Relaxed structures from a DFT study of interstitial W in SiGe (F-43m); an ordered alloy

They can include metastable forms, forms that only their symmetry keeps from distorting, and reference structures, such as a clean host or a free molecule. Many lattices were held, and may come from another functional. Learned potentials proposed many of the starting structures, and made any amorphous part.

A supercell with the defect (108 Ge, 108 Si and 1 W atoms), relaxed in r2SCAN:
217
Lattice="-0.0001 0 -16.6403 16.6402 0 0.0001 0 -16.6402 0" pbc="T T T"
Ge 5.555 -16.634 -16.632
Ge 16.62 -16.62 -16.623
Ge 5.564 -5.563 -16.623
Ge 16.633 -5.556 -16.632
Ge 2.772 -2.774 -16.586
Si 12.481 -15.253 -15.254
Si 4.161 -12.476 -15.253
Si 9.707 -12.479 -15.254
Si 15.253 -12.481 -15.254
Si 1.384 -9.71 -15.253
Si 6.933 -9.705 -15.254
Si 12.478 -9.707 -15.253
Si 9.705 -6.933 -15.254
Si 1.373 -4.171 -15.254
Si 12.476 -4.161 -15.253
Si 4.17 -1.374 -15.255
Si 9.71 -1.384 -15.253
Si 1.396 -15.247 -15.249
Si 6.939 -15.248 -15.248
Si 4.149 -6.938 -15.249
Si 15.248 -6.939 -15.248
Si 6.939 -4.149 -15.248
Si 15.247 -1.396 -15.25
Ge 0.001 -13.866 -13.865
Ge 5.547 -13.865 -13.864
Ge 11.095 -13.867 -13.867
Ge 2.774 -11.094 -13.865
Ge 8.32 -11.093 -13.867
Ge 13.867 -11.095 -13.867
Ge 0.001 -8.323 -13.864
Ge 5.545 -8.321 -13.866
Ge 11.093 -8.32 -13.867
Ge 2.769 -5.547 -13.865
Ge 8.321 -5.545 -13.866
Ge 13.864 -5.547 -13.864
Ge -0.001 -2.778 -13.864
Ge 5.547 -2.769 -13.865
Ge 11.094 -2.774 -13.865
Ge 2.778 0.001 -13.865
Ge 8.323 -0.001 -13.864
Ge 13.866 -0.001 -13.866
Si 4.16 -15.251 -12.478
Si 9.707 -15.252 -12.48
Si 15.253 -15.253 -12.482
Si 1.386 -12.479 -12.479
Si 6.933 -12.479 -12.48
Si 12.48 -12.48 -12.48
Si 4.159 -9.707 -12.48
Si 9.706 -9.706 -12.481
Si 15.252 -9.707 -12.479
Si 1.385 -6.934 -12.477
Si 6.933 -6.933 -12.482
Si 12.478 -6.933 -12.48
Si 4.158 -4.158 -12.483
Si 9.707 -4.159 -12.48
Si 15.251 -4.161 -12.478
Si 1.387 -1.388 -12.483
Si 6.934 -1.384 -12.477
Si 12.479 -1.386 -12.48
Ge 2.773 -13.865 -11.093
Ge 8.32 -13.867 -11.093
Ge 13.867 -13.867 -11.094
Ge 0 -11.094 -11.092
Ge 5.547 -11.093 -11.094
Ge 11.093 -11.094 -11.093
Ge 2.774 -8.322 -11.093
Ge 8.32 -8.32 -11.094
Ge 13.867 -8.32 -11.093
Ge -0.001 -5.547 -11.09
Ge 5.547 -5.547 -11.097
Ge 11.093 -5.547 -11.094
Ge 2.774 -2.774 -11.094
Ge 8.322 -2.774 -11.093
Ge 13.865 -2.773 -11.093
Ge 0 0 -11.097
Ge 5.546 0 -11.089
Ge 11.094 0 -11.093
Si 1.385 -15.252 -9.71
Si 6.932 -15.253 -9.706
Si 12.479 -15.253 -9.707
Si 4.159 -12.478 -9.709
Si 9.706 -12.48 -9.707
Si 15.253 -12.48 -9.707
Si 1.386 -9.707 -9.708
Si 6.933 -9.707 -9.708
Si 12.48 -9.707 -9.707
Si 4.161 -6.934 -9.711
Si 9.707 -6.933 -9.708
Si 15.253 -6.933 -9.706
Si 1.388 -4.158 -9.706
Si 6.934 -4.161 -9.711
Si 12.478 -4.159 -9.709
Si 4.158 -1.388 -9.705
Si 9.707 -1.386 -9.708
Si 15.252 -1.385 -9.71
Ge 0.001 -13.866 -8.321
Ge 5.545 -13.864 -8.323
Ge 11.093 -13.867 -8.32
Ge 2.773 -11.094 -8.322
Ge 8.32 -11.095 -8.32
Ge 13.867 -11.093 -8.32
Ge 0.001 -8.321 -8.321
Ge 5.547 -8.323 -8.323
Ge 11.094 -8.32 -8.32
Ge 2.778 -5.548 -8.323
Ge 8.323 -5.547 -8.323
Ge 13.864 -5.546 -8.323
Ge 0 -2.769 -8.322
Ge 5.548 -2.778 -8.323
Ge 11.094 -2.773 -8.322
Ge 2.769 -0.001 -8.322
Ge 8.321 -0.001 -8.321
Ge 13.866 -0.001 -8.322
Si 9.705 -15.253 -6.933
Si 15.25 -15.25 -6.937
Si 4.149 -15.246 -6.941
Si 1.385 -12.477 -6.934
Si 6.932 -12.481 -6.934
Si 12.479 -12.48 -6.934
Si 4.161 -9.71 -6.936
Si 9.707 -9.707 -6.935
Si 15.253 -9.706 -6.933
Si 1.396 -6.938 -6.939
Si 6.939 -6.939 -6.939
Si 12.481 -6.933 -6.934
Si 4.174 -4.175 -6.935
Si 9.709 -4.16 -6.936
Si 15.245 -4.149 -6.941
Si 1.377 -1.378 -6.931
Si 6.937 -1.396 -6.939
Si 12.477 -1.385 -6.935
Ge 5.564 -16.62 -5.566
Ge 16.635 -16.636 -5.551
Ge 5.556 -5.555 -5.554
Ge 16.619 -5.563 -5.567
Ge 2.78 -2.78 -5.601
Ge 2.769 -13.865 -5.546
Ge 8.322 -13.866 -5.546
Ge 13.866 -13.866 -5.546
Ge 0 -11.09 -5.546
Ge 5.547 -11.098 -5.547
Ge 11.094 -11.094 -5.547
Ge 2.778 -8.323 -5.548
Ge 8.323 -8.323 -5.546
Ge 13.866 -8.322 -5.546
Ge 11.097 -5.547 -5.547
Ge 8.323 -2.778 -5.548
Ge 13.865 -2.769 -5.546
Ge 11.09 0 -5.546
Si 1.377 -15.256 -4.169
Si 12.477 -15.252 -4.162
Si 6.938 -15.247 -4.15
Si 4.158 -12.482 -4.159
Si 9.707 -12.479 -4.16
Si 15.253 -12.477 -4.161
Si 1.387 -9.704 -4.159
Si 6.934 -9.71 -4.162
Si 12.479 -9.707 -4.16
Si 4.171 -6.933 -4.174
Si 9.71 -6.934 -4.162
Si 15.247 -6.938 -4.15
Si 1.359 -4.19 -4.188
Si 6.933 -4.171 -4.173
Si 12.481 -4.158 -4.159
Si 4.189 -1.36 -4.189
Si 9.704 -1.387 -4.159
Si 15.256 -1.378 -4.169
Ge 2.78 -16.588 -2.767
Ge 0.001 -13.866 -2.778
Ge 5.548 -13.865 -2.768
Ge 11.094 -13.865 -2.774
Ge 2.774 -11.094 -2.773
Ge 8.322 -11.094 -2.773
Ge 13.865 -11.094 -2.773
Ge -0.002 -8.323 -2.768
Ge 5.547 -8.322 -2.778
Ge 11.094 -8.322 -2.773
Ge 2.774 -5.604 -2.773
Ge 8.322 -5.547 -2.778
Ge 13.864 -5.548 -2.768
W 2.778 -2.78 -2.77
Ge 5.602 -2.774 -2.774
Ge 11.093 -2.774 -2.773
Ge 16.587 -2.78 -2.766
Ge 8.323 0.001 -2.769
Ge 13.865 -0.001 -2.778
Si 4.174 -15.253 -1.373
Si 9.709 -15.251 -1.386
Si 15.246 -15.246 -1.397
Si 1.388 -12.482 -1.388
Si 6.934 -12.476 -1.386
Si 12.478 -12.478 -1.388
Si 4.158 -9.704 -1.388
Si 9.707 -9.707 -1.388
Si 15.251 -9.71 -1.386
Si 1.373 -6.934 -1.375
Si 6.938 -6.938 -1.398
Si 12.476 -6.934 -1.385
Si 4.184 -4.186 -1.362
Si 9.704 -4.158 -1.388
Si 15.253 -4.174 -1.373
Si 1.358 -1.358 -1.358
Si 6.932 -1.374 -1.376
Si 12.482 -1.388 -1.388
Ge 2.779 -13.865 0.001
Ge 8.323 -13.864 0
Ge 13.864 -13.864 -0.001
Ge 0 -11.098 0
Ge 5.547 -11.09 0.001
Ge 11.093 -11.093 0
Ge 2.769 -8.322 0
Ge 8.321 -8.321 -0.001
Ge 13.864 -8.323 0.001
Ge 11.089 -5.547 0
Ge 8.322 -2.769 0
Ge 13.865 -2.779 0.001
Ge 11.098 0.001 0
